Relaxed structures from a DFT study of dicobalt hexacarbonyl tert-butylacetylene adsorbed on Si(110), with one H on each top Si atom

They can include metastable forms and reference structures, such as a clean host or a free molecule. Learned potentials proposed many of the starting structures, and made any amorphous part.

A slab (C12Co2H42O6Si80), relaxed in r2SCAN+rVV10 with the first 32 atoms held:
142
Lattice="13.3149 0 0 -4.4383 12.5534 0 0 0 34" pbc="T T F"
H 2.933 2.634 5
H 9.59 2.634 5
H -0.713 2.858 5
H 5.944 2.858 5
H -1.506 5.772 5
H 5.152 5.772 5
H 1.506 5.997 5
H 8.163 5.997 5
H 0.713 8.911 5
H 7.371 8.911 5
H -2.933 9.135 5
H 3.725 9.135 5
H -3.725 12.049 5
H 2.933 12.049 5
H -0.713 12.273 5
H 5.944 12.273 5
Si 0 0 6.214
Si 6.657 0 6.214
Si 0 2.354 6.214
Si 6.657 2.354 6.214
Si 2.219 3.138 6.214
Si 8.877 3.138 6.214
Si 2.219 5.492 6.214
Si 8.877 5.492 6.214
Si -2.219 6.277 6.214
Si 4.438 6.277 6.214
Si -2.219 8.63 6.214
Si 4.438 8.63 6.214
Si 0 9.415 6.214
Si 6.657 9.415 6.214
Si 0 11.769 6.214
Si 6.657 11.769 6.214
Si 3.33 0.001 8.129
Si 9.985 0 8.129
Si 3.329 2.354 8.129
Si 9.986 2.353 8.129
Si -1.111 3.139 8.126
Si 5.548 3.138 8.129
Si -1.109 5.493 8.127
Si 5.548 5.491 8.128
Si 1.109 6.277 8.129
Si 7.766 6.275 8.129
Si 1.109 8.63 8.129
Si 7.767 8.629 8.126
Si 3.327 9.415 8.128
Si 9.984 9.416 8.126
Si -3.327 11.768 8.126
Si 3.329 11.768 8.129
Si -0.001 0 10.041
Si 0.001 2.353 10.041
Si 6.657 2.353 10.049
Si 2.219 3.139 10.048
Si 8.876 3.136 10.05
Si 2.219 5.493 10.049
Si 8.876 5.49 10.049
Si 4.439 6.276 10.047
Si 11.093 6.28 10.042
Si -2.222 8.633 10.044
Si 4.436 8.629 10.047
Si -0.002 9.415 10.049
Si 6.654 9.415 10.041
Si 0.003 11.769 10.049
Si 6.657 11.768 10.048
Si 6.661 -0.001 10.051
Si 3.33 0.001 11.967
Si 3.329 2.354 11.969
Si 9.986 2.352 11.971
Si 5.549 3.138 11.969
Si 12.202 3.143 11.953
Si -1.112 5.494 11.957
Si 5.548 5.492 11.968
Si 1.108 6.277 11.968
Si 7.768 6.275 11.97
Si 1.106 8.631 11.97
Si 7.762 8.629 11.957
Si 3.326 9.412 11.968
Si 9.981 9.416 11.962
Si -3.328 11.772 11.96
Si 3.333 11.766 11.973
Si 5.555 12.55 11.975
Si -0.003 0.029 13.862
Si 6.653 0.003 13.883
Si 6.665 2.347 13.88
Si -0.001 2.37 13.866
Si 2.209 3.145 13.876
Si 8.871 3.143 13.884
Si 2.226 5.488 13.879
Si 8.885 5.488 13.884
Si 4.433 6.277 13.879
Si 11.094 6.271 13.875
Si -2.211 8.613 13.862
Si 4.433 8.621 13.882
Si -0.01 9.421 13.883
Si 6.638 9.41 13.865
Si 0.006 11.765 13.88
Si 6.676 11.758 13.89
H 2.911 2.633 15.094
H 9.584 2.638 15.097
H -0.719 2.879 15.071
H 5.951 2.85 15.094
H -1.49 5.768 15.075
H 5.146 5.766 15.087
H 1.514 5.991 15.093
H 8.171 5.999 15.097
H 0.695 8.914 15.1
H 7.354 8.859 15.053
H -2.934 9.107 15.074
H 3.722 9.128 15.093
H -3.686 12.106 15.062
H 2.925 12.051 15.098
H -0.707 12.275 15.093
H 5.958 12.273 15.096
H 8.774 10.278 16.008
H -1.607 10.299 16.775
C 8.719 10.251 17.083
H 1.836 0.077 17.194
O 12.191 1.28 17.381
O 10.311 6.866 17.384
O 5.985 7.514 17.36
O 4.859 10.579 17.423
C 12.135 0.211 17.784
C 9.573 7.649 17.773
C 6.931 8.023 17.75
C 5.917 10.787 17.802
C -1.463 10.194 17.852
H -1.492 9.134 18.105
H -0.471 10.577 18.104
C 9.433 10.496 18.19
C -2.408 12.47 18.257
Co 8.41 8.82 18.352
Co 7.572 11.123 18.376
H 3.043 0.263 18.476
C -2.531 10.983 18.625
H 1.331 0.522 18.835
C 8.451 8.522 20.11
C -2.322 10.807 20.127
C 7.455 11.392 20.135
H -2.353 9.752 20.404
H -1.348 11.206 20.418
H -3.089 11.335 20.696
O 8.476 8.341 21.237
O 7.391 11.569 21.262

A slab (C12Co2H42O6Si80), relaxed in r2SCAN+rVV10 with the first 32 atoms held:
142
Lattice="13.3149 0 0 -4.4383 12.5534 0 0 0 34" pbc="T T F"
H 2.933 2.634 5
H 9.59 2.634 5
H -0.713 2.858 5
H 5.944 2.858 5
H -1.506 5.772 5
H 5.152 5.772 5
H 1.506 5.997 5
H 8.163 5.997 5
H 0.713 8.911 5
H 7.371 8.911 5
H -2.933 9.135 5
H 3.725 9.135 5
H -3.725 12.049 5
H 2.933 12.049 5
H -0.713 12.273 5
H 5.944 12.273 5
Si 0 0 6.214
Si 6.657 0 6.214
Si 0 2.354 6.214
Si 6.657 2.354 6.214
Si 2.219 3.138 6.214
Si 8.877 3.138 6.214
Si 2.219 5.492 6.214
Si 8.877 5.492 6.214
Si -2.219 6.277 6.214
Si 4.438 6.277 6.214
Si -2.219 8.63 6.214
Si 4.438 8.63 6.214
Si 0 9.415 6.214
Si 6.657 9.415 6.214
Si 0 11.769 6.214
Si 6.657 11.769 6.214
Si 3.329 0 8.129
Si 9.986 0.002 8.126
Si 3.329 2.353 8.129
Si 9.987 2.355 8.129
Si -1.11 3.139 8.128
Si 5.547 3.138 8.127
Si -1.11 5.493 8.129
Si 5.549 5.491 8.126
Si 1.109 6.277 8.129
Si 7.767 6.277 8.129
Si 1.108 8.63 8.129
Si 7.768 8.63 8.129
Si -3.329 9.415 8.129
Si 3.327 9.415 8.126
Si -3.327 11.769 8.128
Si 3.33 11.767 8.126
Si 0.002 0.001 10.047
Si -0.001 2.355 10.047
Si 6.66 2.351 10.042
Si 2.219 3.138 10.049
Si 8.877 3.14 10.049
Si 2.219 5.491 10.048
Si 8.877 5.495 10.05
Si -2.219 6.278 10.049
Si 4.437 6.277 10.042
Si 4.439 8.63 10.042
Si -0.003 9.415 10.049
Si 6.657 9.415 10.049
Si 0.002 11.768 10.049
Si 6.66 11.769 10.041
Si 2.221 12.551 10.044
Si -2.223 8.631 10.051
Si 3.332 -0.001 11.97
Si 9.991 0.001 11.957
Si 3.33 2.353 11.969
Si 9.985 2.356 11.97
Si -1.11 3.139 11.968
Si 5.55 3.136 11.958
Si -1.111 5.493 11.969
Si 5.551 5.487 11.954
Si 1.109 6.276 11.969
Si 7.767 6.278 11.971
Si 1.108 8.63 11.967
Si 7.76 8.634 11.976
Si 3.327 9.413 11.96
Si 9.982 9.418 11.973
Si -3.326 11.772 11.969
Si 3.334 11.768 11.962
Si 0.004 0.01 13.883
Si 6.65 0.017 13.863
Si 0.006 2.353 13.88
Si 6.659 2.359 13.875
Si 2.212 3.142 13.879
Si 8.868 3.142 13.884
Si 2.229 5.485 13.877
Si 8.883 5.487 13.884
Si 4.439 6.261 13.867
Si 11.088 6.283 13.88
Si -2.215 8.628 13.883
Si 4.441 8.603 13.863
Si -0.007 9.418 13.88
Si 6.639 9.427 13.89
Si 0.011 11.763 13.883
Si 6.677 11.774 13.865
H 2.924 2.639 15.093
H 9.583 2.632 15.096
H -0.708 2.865 15.087
H 5.929 2.863 15.076
H -1.513 5.78 15.094
H 5.157 5.753 15.072
H 1.526 5.997 15.094
H 8.169 5.993 15.097
H 0.707 8.908 15.092
H 7.356 8.913 15.097
H -2.925 9.133 15.098
H 3.686 9.079 15.063
H -3.723 12.056 15.094
H 2.935 12.078 15.074
H -0.695 12.27 15.1
H 5.96 12.326 15.053
H 4.547 10.907 16.013
H 1.607 10.871 16.764
C 4.601 10.937 17.087
H 2.608 8.555 17.217
O 11.787 1.105 17.361
O 7.469 1.783 17.377
O 5.552 7.353 17.392
O 8.46 10.592 17.439
C 10.837 0.604 17.752
C 8.2 0.995 17.77
C 5.612 8.422 17.794
C 7.4 10.39 17.816
C 1.468 11.004 17.839
H 0.472 10.643 18.104
H 1.512 12.07 18.065
C 3.884 10.698 18.194
C 2.404 8.729 18.276
Co 5.742 10.063 18.385
Co 4.915 12.37 18.353
H 1.388 8.389 18.489
C 2.529 10.22 18.627
H 3.096 8.129 18.868
C 9.308 0.117 20.111
C 5.85 9.795 20.145
C 2.311 10.414 20.125
H 1.34 10.008 20.417
H 2.33 11.472 20.39
H 3.08 9.901 20.706
O 9.28 0.299 21.238
O 5.908 9.619 21.272

A slab (C12Co2H42O6Si80), relaxed in r2SCAN+rVV10 with the first 32 atoms held:
142
Lattice="13.3149 0 0 -4.4383 12.5534 0 0 0 34" pbc="T T F"
H 2.933 2.634 5
H 9.59 2.634 5
H -0.713 2.858 5
H 5.944 2.858 5
H -1.506 5.772 5
H 5.152 5.772 5
H 1.506 5.997 5
H 8.163 5.997 5
H 0.713 8.911 5
H 7.371 8.911 5
H -2.933 9.135 5
H 3.725 9.135 5
H -3.725 12.049 5
H 2.933 12.049 5
H -0.713 12.273 5
H 5.944 12.273 5
Si 0 0 6.214
Si 6.657 0 6.214
Si 0 2.354 6.214
Si 6.657 2.354 6.214
Si 2.219 3.138 6.214
Si 8.877 3.138 6.214
Si 2.219 5.492 6.214
Si 8.877 5.492 6.214
Si -2.219 6.277 6.214
Si 4.438 6.277 6.214
Si -2.219 8.63 6.214
Si 4.438 8.63 6.214
Si 0 9.415 6.214
Si 6.657 9.415 6.214
Si 0 11.769 6.214
Si 6.657 11.769 6.214
Si 3.329 0 8.13
Si 9.986 0.001 8.129
Si 3.328 2.353 8.129
Si 9.987 2.353 8.128
Si -1.109 3.138 8.129
Si 5.547 3.136 8.129
Si -1.109 5.492 8.128
Si 5.548 5.49 8.124
Si 1.108 6.277 8.129
Si 7.766 6.277 8.126
Si 1.11 8.63 8.129
Si 7.769 8.63 8.124
Si -3.327 9.416 8.129
Si 3.327 9.416 8.126
Si -3.329 11.769 8.129
Si 3.329 11.769 8.129
Si 0 0.001 10.049
Si 6.658 2.35 10.048
Si 2.218 3.138 10.049
Si 8.876 3.139 10.045
Si 2.216 5.491 10.049
Si 8.877 5.492 10.043
Si -2.22 6.277 10.046
Si 4.436 6.276 10.037
Si -2.216 8.63 10.049
Si 4.44 8.629 10.041
Si 0.003 9.415 10.05
Si 6.657 9.418 10.037
Si 0 11.768 10.05
Si 6.657 11.771 10.049
Si 2.22 12.55 10.05
Si -0.001 2.354 10.05
Si 5.551 5.487 11.947
Si 7.773 8.629 11.947
Si 3.327 0 11.97
Si 9.985 0.006 11.969
Si 3.328 2.354 11.97
Si 9.981 2.36 11.969
Si 5.549 3.134 11.969
Si 12.202 3.14 11.97
Si -1.118 5.494 11.969
Si 1.103 6.275 11.969
Si 7.769 6.275 11.963
Si 1.111 8.629 11.972
Si -3.324 9.415 11.97
Si 3.333 9.412 11.963
Si -3.33 11.769 11.97
Si 3.33 11.767 11.972
Si 4.425 6.265 13.849
Si 6.663 9.431 13.85
Si 6.65 0.005 13.883
Si 13.31 0.006 13.883
Si 0.005 2.35 13.881
Si 6.665 2.351 13.886
Si 2.211 3.14 13.883
Si 8.87 3.145 13.887
Si 2.218 5.484 13.879
Si 8.879 5.49 13.88
Si 11.087 6.28 13.886
Si -2.214 8.624 13.886
Si 4.462 8.613 13.863
Si -0.007 9.419 13.883
Si 0.006 11.764 13.881
Si 6.665 11.771 13.88
H 5.146 5.719 15.039
H 7.418 8.933 15.039
H 2.926 2.635 15.094
H 9.598 2.634 15.085
H -0.707 2.854 15.096
H 5.945 2.855 15.097
H -1.503 5.764 15.085
H 1.525 6 15.099
H 8.146 6.008 15.077
H 0.71 8.917 15.097
H -2.929 9.134 15.097
H 3.738 9.125 15.067
H -3.729 12.054 15.094
H 2.924 12.051 15.097
H -0.706 12.267 15.095
H 5.946 12.254 15.099
H 6.233 7.357 16.061
H 3.282 7.848 17.032
H 4.816 9.982 17.038
C 6.275 7.325 17.136
O 8.148 3.951 17.37
O 10.076 6.663 17.371
O 3.83 4.507 17.453
O 8.138 10.555 17.474
C 7.392 4.701 17.785
C 4.754 5.057 17.841
C 9.118 7.126 17.789
C 7.92 9.5 17.857
C 3.214 7.966 18.116
C 4.67 10.005 18.12
C 5.663 7.757 18.248
H 2.362 8.612 18.337
H 3.777 10.598 18.332
Co 6.197 5.868 18.41
Co 7.623 7.867 18.417
H 3.02 6.989 18.561
H 5.524 10.508 18.575
C 4.496 8.589 18.69
C 6.084 5.586 20.168
C 7.849 8.052 20.176
C 4.393 8.659 20.212
H 3.537 9.273 20.5
H 4.257 7.666 20.642
H 5.29 9.103 20.646
O 6.01 5.409 21.294
O 7.99 8.168 21.304

A slab (C12Co2H42O6Si80), relaxed in r2SCAN+rVV10 with the first 32 atoms held:
142
Lattice="13.3149 0 0 -4.4383 12.5534 0 0 0 34" pbc="T T F"
H 2.933 2.634 5
H 9.59 2.634 5
H -0.713 2.858 5
H 5.944 2.858 5
H -1.506 5.772 5
H 5.152 5.772 5
H 1.506 5.997 5
H 8.163 5.997 5
H 0.713 8.911 5
H 7.371 8.911 5
H -2.933 9.135 5
H 3.725 9.135 5
H -3.725 12.049 5
H 2.933 12.049 5
H -0.713 12.273 5
H 5.944 12.273 5
Si 0 0 6.214
Si 6.657 0 6.214
Si 0 2.354 6.214
Si 6.657 2.354 6.214
Si 2.219 3.138 6.214
Si 8.877 3.138 6.214
Si 2.219 5.492 6.214
Si 8.877 5.492 6.214
Si -2.219 6.277 6.214
Si 4.438 6.277 6.214
Si -2.219 8.63 6.214
Si 4.438 8.63 6.214
Si 0 9.415 6.214
Si 6.657 9.415 6.214
Si 0 11.769 6.214
Si 6.657 11.769 6.214
Si 3.328 0 8.129
Si 9.986 0 8.129
Si 3.33 2.353 8.126
Si 9.985 2.353 8.13
Si 5.548 3.139 8.129
Si 12.203 3.139 8.125
Si -1.108 5.492 8.127
Si 5.549 5.493 8.129
Si 1.109 6.279 8.124
Si 7.767 6.277 8.128
Si 1.11 8.632 8.13
Si 7.767 8.631 8.129
Si -3.329 9.415 8.127
Si 3.329 9.416 8.129
Si -3.329 11.768 8.129
Si 3.329 11.769 8.13
Si 0 -0.001 10.049
Si 0 2.353 10.039
Si 2.218 3.14 10.042
Si 8.874 3.139 10.049
Si 2.221 5.493 10.038
Si 8.878 5.492 10.046
Si -2.219 6.277 10.045
Si 4.441 6.278 10.049
Si -2.218 8.63 10.045
Si 4.439 8.631 10.049
Si -0.001 9.418 10.049
Si 6.657 11.769 10.05
Si 6.658 0.001 10.05
Si 6.655 2.354 10.05
Si 6.658 9.415 10.05
Si -0.001 11.771 10.05
Si 1.107 6.282 11.949
Si 3.327 0.002 11.972
Si 9.988 0.001 11.971
Si 3.325 2.357 11.963
Si 9.982 2.355 11.971
Si 5.547 3.14 11.972
Si 12.2 3.141 11.951
Si -1.112 5.495 11.966
Si 5.554 5.494 11.969
Si 7.774 6.275 11.968
Si 1.108 8.635 11.971
Si 7.769 8.63 11.97
Si -3.325 9.41 11.966
Si 3.33 9.415 11.97
Si -3.328 11.764 11.969
Si 3.33 11.769 11.971
Si 6.651 0.006 13.882
Si -0.004 2.339 13.854
Si 6.664 2.35 13.884
Si 8.871 3.146 13.887
Si 2.197 3.155 13.865
Si 2.234 5.503 13.851
Si 8.883 5.49 13.886
Si 4.44 6.287 13.88
Si 11.09 6.283 13.882
Si -2.216 8.627 13.884
Si 4.446 8.63 13.883
Si -0.009 9.419 13.887
Si 6.653 9.42 13.882
Si 0.007 11.765 13.883
Si 6.663 11.763 13.884
Si 8.87 12.551 13.88
H -0.754 2.835 15.047
H 1.514 6.048 15.041
H 2.923 2.643 15.067
H 9.587 2.637 15.099
H 5.948 2.852 15.097
H -1.498 5.77 15.084
H 5.134 5.772 15.1
H 8.157 6.005 15.085
H 0.707 8.914 15.1
H 7.365 8.916 15.095
H -2.945 9.141 15.081
H 3.732 9.135 15.094
H -3.727 12.068 15.1
H 2.925 12.055 15.096
H -0.705 12.273 15.097
H 5.949 12.269 15.096
H 0.337 4.486 16.066
H 1.801 1.886 17.046
H 3.295 4.053 16.987
C 0.308 4.524 17.142
O 9.821 5.123 17.407
O 2.707 7.398 17.431
O -1.63 7.86 17.393
O 11.817 1.264 17.517
C 10.789 4.677 17.823
C 1.797 6.827 17.825
C -0.85 7.128 17.798
C 12.024 2.324 17.893
C 1.967 1.876 18.125
C 3.391 3.94 18.069
C 0.942 4.109 18.247
H 2.871 1.298 18.328
H 4.257 3.306 18.272
Co -1.013 3.964 18.441
Co 0.377 5.988 18.41
H 3.582 4.921 18.506
H 1.127 1.368 18.601
C 2.131 3.302 18.677
C 2.269 3.253 20.196
C -1.213 3.784 20.204
C 0.508 6.279 20.164
H 3.151 2.673 20.472
H 2.381 4.255 20.611
H 1.397 2.784 20.656
O 11.981 3.672 21.334
O 0.595 6.463 21.288

A slab (H32Si80), relaxed in r2SCAN+rVV10 with the first 32 atoms held:
112
Lattice="13.3149 0 0 -4.4383 12.5534 0 0 0 27" pbc="T T F"
H 2.933 2.634 5
H 9.59 2.634 5
H -0.713 2.858 5
H 5.944 2.858 5
H -1.506 5.772 5
H 5.152 5.772 5
H 1.506 5.997 5
H 8.163 5.997 5
H 0.713 8.911 5
H 7.371 8.911 5
H -2.933 9.135 5
H 3.725 9.135 5
H -3.725 12.049 5
H 2.933 12.049 5
H -0.713 12.273 5
H 5.944 12.273 5
Si 0 0 6.214
Si 6.657 0 6.214
Si 0 2.354 6.214
Si 6.657 2.354 6.214
Si 2.219 3.138 6.214
Si 8.877 3.138 6.214
Si 2.219 5.492 6.214
Si 8.877 5.492 6.214
Si -2.219 6.277 6.214
Si 4.438 6.277 6.214
Si -2.219 8.63 6.214
Si 4.438 8.63 6.214
Si 0 9.415 6.214
Si 6.657 9.415 6.214
Si 0 11.769 6.214
Si 6.657 11.769 6.214
Si 3.328 0 8.128
Si 9.985 0.001 8.128
Si 3.329 2.353 8.128
Si 9.987 2.354 8.129
Si -1.11 3.139 8.128
Si 5.547 3.139 8.128
Si -1.109 5.492 8.128
Si 5.548 5.492 8.128
Si 1.109 6.277 8.128
Si 7.767 6.277 8.128
Si 1.109 8.63 8.128
Si 7.768 8.63 8.128
Si -3.329 9.415 8.128
Si 3.328 9.415 8.128
Si -3.328 11.768 8.128
Si 3.329 11.768 8.128
Si 0 0 10.046
Si 6.658 -0.001 10.047
Si 0 2.354 10.047
Si 6.658 2.352 10.046
Si 2.219 3.138 10.047
Si 8.876 3.139 10.047
Si 2.22 5.492 10.047
Si 8.877 5.493 10.047
Si -2.219 6.277 10.047
Si 4.438 6.278 10.047
Si -2.22 8.63 10.047
Si 4.438 8.631 10.046
Si -0.001 9.415 10.047
Si 6.657 9.415 10.046
Si 0.001 11.769 10.046
Si 6.658 11.768 10.046
Si 3.329 0 11.966
Si 9.987 -0.001 11.966
Si 3.329 2.354 11.966
Si 9.986 2.353 11.966
Si -1.111 3.138 11.966
Si 5.548 3.138 11.965
Si -1.109 5.492 11.966
Si 5.549 5.492 11.965
Si 1.11 6.277 11.966
Si 7.767 6.278 11.966
Si 1.11 8.63 11.966
Si 7.766 8.631 11.966
Si 3.329 9.415 11.966
Si 9.984 9.415 11.966
Si -3.328 11.769 11.965
Si 3.33 11.768 11.967
Si 6.65 0.005 13.876
Si 13.309 0.004 13.875
Si 0.007 2.348 13.875
Si 6.664 2.349 13.876
Si 2.212 3.143 13.875
Si 8.869 3.144 13.875
Si 2.227 5.487 13.875
Si 8.884 5.487 13.875
Si 4.432 6.281 13.875
Si 11.089 6.282 13.875
Si -2.213 8.626 13.875
Si 4.445 8.624 13.876
Si -0.008 9.42 13.875
Si 6.65 9.42 13.877
Si 0.007 11.764 13.875
Si 6.666 11.764 13.876
H 2.924 2.64 15.089
H 9.582 2.642 15.09
H -0.705 2.852 15.09
H 5.953 2.853 15.09
H -1.514 5.779 15.09
H 5.143 5.776 15.09
H 1.514 5.99 15.089
H 8.171 5.989 15.09
H 0.702 8.916 15.09
H 7.364 8.915 15.088
H -2.924 9.13 15.09
H 3.734 9.129 15.09
H -3.731 12.055 15.089
H 2.924 12.053 15.09
H -0.706 12.267 15.089
H 5.953 12.267 15.091
